Relaxed structures: amorphous Fe56B25Co19

A learned potential made each cell by melting and quenching, and DFT then relaxed it at 0 K.

A cell of the glass, with its volume free (25 B, 19 Co and 56 Fe atoms), relaxed in r2SCAN:
100
Lattice="10.0176 0 0 0 10.0176 0 0 0 10.0176" pbc="T T T"
Fe 6.083 0.626 0.126
Fe 0.488 4.923 0.127
B 9.18 8.598 0.066
Fe 7.05 4.941 0.304
B 6.419 7.11 0.257
Fe 4.393 6.112 0.364
Fe 2.353 7.748 0.833
Fe 0.376 2.23 0.939
Fe 7.559 2.535 0.938
Co 8.546 6.568 0.964
B 2.36 5.547 1.061
Fe 7.574 8.718 1.381
Fe 3.545 3.854 1.467
Co 5.188 8.63 1.47
Fe 4.121 1.103 1.716
B 5.298 4.909 1.832
Fe 9.262 4.033 1.921
B 2.254 2.326 1.995
Fe 9.994 8.657 1.958
Fe 1.83 0.284 2.076
Fe 0.802 6.41 2.13
Fe 5.641 2.895 2.23
Fe 6.223 6.711 2.246
B 3.457 9.066 2.281
Fe 9.094 0.935 2.42
Fe 6.667 0.685 2.608
Co 7.168 4.594 2.746
Co 3.521 6.226 2.689
Fe 1.641 4.307 2.766
B 7.754 2.569 3.015
B 6.516 8.661 3.188
Fe 8.751 6.371 3.355
Co 2.113 8.095 3.459
Fe 0.858 2.232 3.579
B 5.037 1.374 3.691
Fe 3.441 2.613 3.661
B 0.191 7.727 3.803
Fe 4.621 8.081 3.941
B 3.254 4.766 4.07
Co 8.474 8.979 4.063
Co 3.266 0.177 4.16
Fe 5.332 5.345 4.156
Fe 0.695 9.956 4.249
Co 8.974 3.755 4.253
Fe 6.326 2.992 4.626
Fe 1.348 5.981 4.571
Fe 6.895 7.197 4.624
B 7.489 5.038 4.679
Fe 8.283 1.354 4.791
Fe 6.204 9.989 4.852
B 4.346 3.813 5.11
B 2.232 1.693 5.192
Fe 2.255 3.777 5.526
B 0.326 4.286 5.567
B 4.412 9.415 5.665
Fe 4.378 1.647 5.814
Fe 9.09 5.92 5.841
Fe 2.833 7.946 5.792
Fe 0.363 8.092 5.833
Fe 0.291 2.125 5.961
B 9.503 10.004 5.957
Fe 3.932 5.714 6.09
B 6.572 1.852 6.345
Fe 1.63 0.128 6.527
Fe 8.09 3.509 6.51
Fe 6.732 5.552 6.453
Fe 5.373 7.72 6.499
Fe 7.917 8.418 6.469
Fe 5.175 3.663 7.041
Fe 1.521 6.103 7.09
Co 5.957 0.145 7.189
Fe 8.34 1.094 7.273
B 2.841 4.36 7.344
Co 2.56 2.266 7.383
B 9.677 7.187 7.523
Co 3.743 9.474 7.517
Fe 0.622 3.968 7.554
Fe 9.54 9.219 8.037
Co 1.706 8.33 8.136
B 6.976 4.26 8.249
B 4.098 5.172 8.237
Fe 8.695 5.492 8.261
Co 3.668 7.195 8.32
Co 0.485 1.466 8.371
B 2.312 0.478 8.543
Co 6.755 2.26 8.477
Fe 5.887 6.047 8.476
B 7.341 9.644 8.478
Fe 4.4 1.439 8.601
Fe 7.835 7.601 8.809
Co 5.556 8.521 9.047
Fe 8.87 3.163 9.104
B 1.062 3.103 9.278
Fe 2.64 4.386 9.364
Co 0.357 7.155 9.538
Fe 5.164 3.553 9.702
Fe 8.543 0.555 9.975
Co 2.572 1.933 10.011
Co 3.511 9.535 9.965
Fe 0.935 9.793 10.006

A cell of the glass, with its volume free (25 B, 19 Co and 56 Fe atoms), relaxed in r2SCAN:
100
Lattice="10.0081 0 0 0 10.0081 0 0 0 10.0081" pbc="T T T"
Fe 6.63 4.802 0.261
B 0.923 6.838 0.291
Fe 5.646 7.207 0.425
Fe 3.029 2.81 0.535
Fe 9.373 8.147 0.501
Fe 8.916 2.992 0.609
Co 2.93 6.97 0.57
Fe 9.218 5.601 0.833
B 0.69 9.685 0.811
Fe 5.272 9.959 0.823
B 4.968 1.879 0.868
B 7.722 7.075 1.158
Co 8.759 0.548 1.344
B 4.248 8.255 1.436
Co 1.105 1.51 1.551
Co 0.839 3.907 1.696
B 4.95 5.659 1.714
B 1.479 5.861 1.703
Fe 2.623 9.516 1.673
Fe 5.389 3.542 1.978
B 7.606 3.764 1.966
Co 1.11 7.757 2.141
Fe 6.724 1.376 2.208
Fe 3.113 4.592 2.161
Co 7.048 8.635 2.226
Fe 3.703 1.619 2.472
Fe 6.965 5.756 2.506
B 5.409 7.253 2.501
Fe 9.176 2.352 2.914
Fe 3.385 7.085 3.037
Fe 0.072 9.661 3.038
Fe 4.68 9.398 3.068
Fe 8.866 7.175 3.185
B 1.906 0.836 3.283
Fe 9.251 4.707 3.438
Fe 1.639 3.006 3.681
B 3.947 3.222 3.766
Fe 4.839 5.155 3.804
Fe 1.546 5.814 3.842
B 6.445 9.669 3.931
Fe 7.126 3.531 4.024
B 0.689 7.764 4.138
B 7.917 8.795 4.065
Fe 5.552 1.499 4.275
Co 2.331 8.975 4.25
Fe 8.112 0.895 4.391
Fe 6.221 7.454 4.36
B 7.701 5.847 4.511
Fe 3.196 1.396 4.886
Fe 0.868 0.641 5.133
B 0.617 4.519 5.176
Fe 9.703 2.686 5.332
Co 9.385 8.788 5.336
Fe 4.542 9.054 5.375
Fe 3.727 6.324 5.539
Fe 9.762 6.439 5.455
Fe 4.841 3.378 5.618
Fe 2.594 3.91 5.793
Co 6.13 5.316 5.819
Fe 8.477 4.539 5.964
Fe 6.97 9.37 6.033
Co 7.197 2.414 6.137
B 1.604 5.787 6.078
B 5.599 7.35 6.341
Co 1.532 7.899 6.414
Fe 5.163 1.23 6.556
Fe 7.688 6.917 6.583
Co 8.996 0.774 6.687
B 3.369 2.075 6.855
Fe 2.811 0.014 7.049
B 4.324 4.779 7.003
Fe 1.277 1.894 7.156
Fe 0.615 4.294 7.321
Co 3.853 7.88 7.314
B 0.716 9.748 7.251
B 4.822 9.655 7.627
Co 2.723 5.862 7.806
Fe 8.949 8.647 7.819
Fe 5.897 3.452 7.935
Co 6.989 0.743 8.018
Fe 8.801 2.662 8.023
Co 5.559 6.027 8.034
Co 6.197 8.361 8.102
Co 3.093 3.453 8.238
Fe 7.942 4.814 8.247
Fe 0.04 6.409 8.332
Fe 4.483 1.369 8.847
Fe 1.414 8.444 8.906
B 4.133 6.948 8.998
Fe 7.71 6.905 9.121
Fe 9.639 0.593 9.168
B 9.71 4.371 9.192
Fe 2.145 0.746 9.375
Co 0.887 2.749 9.358
Fe 3.831 8.958 9.399
B 5.012 3.209 9.8
Fe 1.686 4.942 9.752
Fe 6.856 2.115 9.886
Fe 4.208 5.034 9.85
Fe 7.357 9.336 9.909

A cell of the glass, with its volume free (25 B, 19 Co and 56 Fe atoms), relaxed in r2SCAN:
100
Lattice="10.0023 0 0 0 10.0023 0 0 0 10.0023" pbc="T T T"
B 0.473 3.112 0.006
Fe 0.243 9.158 0.134
Fe 6.863 1.8 0.241
Fe 5.064 9.658 0.188
Co 6.572 7.101 0.301
B 4.742 3.86 0.482
B 4.58 7.34 0.485
Fe 1.123 5.238 0.568
Fe 1.955 1.104 0.718
Fe 9.42 1.362 0.728
B 1.142 7.397 0.849
Fe 7.576 9.364 0.933
Co 4.408 1.971 1.085
Fe 8.725 3.828 1.244
B 7.408 5.459 1.225
Co 9.072 6.747 1.355
Fe 2.947 6.653 1.716
Fe 5.369 5.686 1.808
Fe 1.041 3.209 1.901
Co 1.583 9.026 2.048
Fe 6.17 3.402 2.076
Fe 3.422 4.115 2.083
Fe 5.134 8.255 2.209
Co 3.581 0.149 2.292
B 7.155 6.886 2.282
Co 8.194 1.993 2.526
B 2.741 2.072 2.534
B 9.871 4.957 2.605
Fe 6.291 0.674 2.661
B 1.589 5.024 2.695
Fe 9.091 9.335 2.705
Fe 0.759 1.141 2.905
B 7.093 8.583 2.892
Fe 0.81 6.993 2.955
Fe 7.767 4.982 3.296
B 4.252 6.58 3.342
Fe 4.554 2.18 3.749
Co 8.555 7.286 3.825
Co 3.005 8.165 3.75
Fe 5.031 4.66 4.047
Fe 9.62 3.179 4.08
Fe 2.049 3.386 4.147
Co 2.679 5.689 4.137
Fe 6.073 7.098 4.094
Fe 4.748 9.685 4.319
Fe 2.524 0.867 4.494
Fe 7.043 2.963 4.489
Co 0.655 9.035 4.461
Co 8.569 0.905 4.557
Fe 0.009 5.623 4.723
B 0.481 1.169 4.942
Fe 7.362 9.01 4.946
B 1.722 7.195 5.078
B 3.342 2.649 5.507
B 8.515 4.172 5.513
Fe 6.831 5.384 5.524
Co 6.21 1.096 5.592
B 3.481 4.467 5.586
Fe 4.168 6.77 5.556
B 8.093 7.001 5.847
Co 5.175 3.283 6.019
B 0.25 3.99 6.007
Co 2.615 8.971 6.004
Fe 1.46 2.29 6.341
B 6.291 7.21 6.286
Fe 0.128 7.628 6.388
Fe 5.094 8.791 6.364
Fe 3.973 1.02 6.534
Fe 8.97 2.347 6.544
Fe 1.819 5.433 6.463
Co 9.921 0.113 6.573
B 7.838 0.53 6.609
Fe 9.117 5.475 7.071
Fe 7.775 8.533 7.185
Co 7.17 3.857 7.269
Fe 4.91 5.291 7.324
Fe 3.185 3.463 7.508
B 7.152 1.863 7.707
Fe 2.993 7.223 7.67
Fe 5.877 0.31 8.033
Fe 6.997 6.274 7.997
B 3.87 9.321 8.006
Fe 0.729 4.002 8.13
B 9.825 8.823 8.098
Co 1.75 9.438 8.135
Fe 0.727 1.523 8.547
B 2.305 5.247 8.536
Fe 5.161 7.734 8.46
Fe 5.242 2.737 8.6
Fe 8.368 0.369 8.666
Fe 3.339 1.153 8.832
Fe 0.833 6.853 8.773
Fe 8.603 2.93 8.93
B 6.847 8.81 9.084
Fe 8.599 7.676 9.193
Co 8.794 5.298 9.359
Fe 3.998 5.573 9.589
Fe 6.547 4.459 9.684
Co 2.628 3.38 9.792
Fe 2.89 8.457 9.98

A cell of the glass, with its volume free (25 B, 19 Co and 56 Fe atoms), relaxed in r2SCAN:
100
Lattice="10.0128 0 0 0 10.0128 0 0 0 10.0128" pbc="T T T"
Fe 6.608 5.22 0.026
Fe 9.02 8.606 0.076
Fe 3.947 4.569 0.18
B 4.526 2.561 0.696
Fe 6.585 2.949 0.78
Co 0.219 2.359 0.865
Fe 2.704 6.511 0.903
Fe 7.769 0.836 1.032
Fe 0.196 6.717 1.139
B 9.826 0.248 1.172
Fe 3.446 0.314 1.206
Fe 9.023 4.696 1.213
Co 7.726 6.875 1.335
Fe 6.175 8.876 1.259
B 3.904 8.185 1.496
Fe 1.653 8.607 1.748
B 8.403 2.78 1.763
Fe 5.135 6.47 1.943
Fe 1.54 4.506 1.97
Fe 5.331 1.23 2.246
Fe 3.139 2.686 2.177
Fe 5.109 4.031 2.197
Fe 1.407 1.079 2.428
Fe 8.96 8.722 2.503
Co 7.233 4.878 2.73
B 1.516 6.481 2.664
Fe 9.122 1.148 3.004
Co 9.665 3.47 3.28
Fe 4.642 9.039 3.331
Fe 7.08 2.399 3.4
Co 9.296 5.95 3.408
Fe 6.852 7.481 3.447
Fe 6.997 9.832 3.437
Co 3.243 7.053 3.577
B 4.88 2.547 3.732
B 1.657 3.121 3.819
Fe 3.582 4.139 4.048
Fe 0.654 7.751 3.986
B 5.845 3.895 4.13
Co 5.39 5.792 4.195
Fe 1.98 9.56 4.186
Fe 3.198 1.558 4.293
B 9.788 9.644 4.32
Fe 1.601 5.292 4.366
B 7.698 6.137 4.666
B 8.69 2.52 4.835
Fe 0.594 1.576 4.936
Fe 5.545 1.018 4.995
Co 7.603 4.238 5.018
B 4.622 7.458 5.144
Fe 8.575 8.016 5.148
Fe 8.152 0.599 5.336
B 0.222 6.308 5.416
Fe 9.992 4.017 5.622
Co 3.881 9.38 5.554
B 7.131 2.441 5.727
Co 2.313 3.169 5.868
Fe 2.141 7.43 5.897
B 2.239 0.714 5.953
Fe 3.64 5.524 6.016
Fe 6.373 8.938 6.033
Co 5.178 3.521 6.053
Fe 6.373 6.511 6.202
Fe 0.173 9.632 6.518
Fe 8.678 5.852 6.602
B 0.129 7.452 6.743
Fe 9.012 2.21 7.032
Fe 3.925 1.589 7.105
Co 6.459 1.392 7.249
Co 1.064 5.572 7.21
Fe 4.336 7.527 7.183
B 8.192 0.114 7.321
B 1.019 3.472 7.433
Fe 7.25 4.067 7.509
Fe 2.416 9.222 7.477
Fe 1.548 1.485 7.693
Fe 8.445 8.062 7.667
Fe 3.085 3.957 7.906
B 9.509 4.226 7.875
Fe 4.879 9.572 7.907
Fe 5.161 5.352 8.022
B 6.27 7.79 7.958
B 7.176 6.227 8.094
Co 2.917 6.314 8.53
Co 5.315 3.067 8.715
B 0.301 2.668 8.831
Fe 0.884 7.55 8.831
B 3.24 0.535 8.913
Co 7.016 9.533 8.908
Co 9.22 0.807 9.003
B 7.152 1.627 9.127
Co 8.935 5.893 9.096
B 7.313 7.459 9.414
Fe 8.456 3.233 9.479
Fe 1.098 4.689 9.554
Co 3.245 8.568 9.59
Fe 1.305 0.081 9.745
Fe 5.261 0.922 9.748
Fe 5.124 7.228 9.705
Fe 2.534 2.374 9.806
